Relaxed surfaces of RhIr2S4 (C2/m)

Miller indices refer to the conventional cell with roughly a = 10.4 Å, b = 10.8 Å, c = 6.3 Å, beta = 108.2°. A slab's termination, or an adsorbate's site, needn't be the most stable one. Unless it was free, the lattice is the bulk crystal's, which may come from another functional.

A (100) slab (18 Ir, 9 Rh and 36 S atoms), relaxed in r2SCAN+rVV10:
63
Lattice="6.2619 0 0 0 10.7695 0 0 0 27.2614" pbc="T T F"
S 5.873 2.251 7.055
S 5.873 8.519 7.055
Ir 5.871 0 7.418
S 2.692 3.554 7.392
S 5.824 5.385 7.413
S 2.692 7.215 7.392
Ir 1.737 1.384 7.476
Ir 1.737 9.385 7.476
S 3.537 0 7.855
Rh 4.772 3.625 8.635
Rh 4.772 7.144 8.635
Rh 1.589 5.385 8.669
S 6.177 0 9.664
S 3.686 5.385 9.788
S 0.498 3.672 9.913
S 0.498 7.097 9.913
Ir 1.508 1.549 10.085
Ir 1.508 9.221 10.085
Ir 3.974 0 10.212
S 3.677 2.263 10.155
S 3.677 8.507 10.155
Ir 3.963 5.385 12.109
S 4.265 3.141 12.153
S 4.265 7.628 12.153
Ir 0.147 3.824 12.274
Ir 0.147 6.945 12.274
S 1.126 1.736 12.369
S 1.126 9.033 12.369
S 4.205 0 12.496
S 1.74 5.385 12.78
Rh 0 0 13.631
Rh 3.131 1.735 13.631
Rh 3.131 9.034 13.631
S 4.522 5.385 14.481
S 2.056 0 14.766
S 5.135 1.736 14.893
S 5.135 9.033 14.893
Ir 6.115 3.824 14.987
Ir 6.115 6.945 14.987
S 1.997 3.141 15.108
S 1.997 7.628 15.108
Ir 2.299 5.385 15.153
Ir 2.287 0 17.049
S 2.585 2.263 17.106
S 2.585 8.507 17.106
Ir 4.754 1.549 17.176
Ir 4.754 9.221 17.176
S 5.764 3.672 17.349
S 5.764 7.097 17.349
S 2.576 5.385 17.473
S 0.085 0 17.598
Rh 1.49 3.625 18.627
Rh 4.673 5.385 18.592
Rh 1.49 7.144 18.627
S 2.725 0 19.407
Ir 0.391 0 19.843
Ir 4.525 1.384 19.785
S 0.438 5.385 19.849
Ir 4.525 9.385 19.785
S 3.57 3.554 19.87
S 3.57 7.215 19.87
S 0.389 2.251 20.206
S 0.389 8.519 20.206
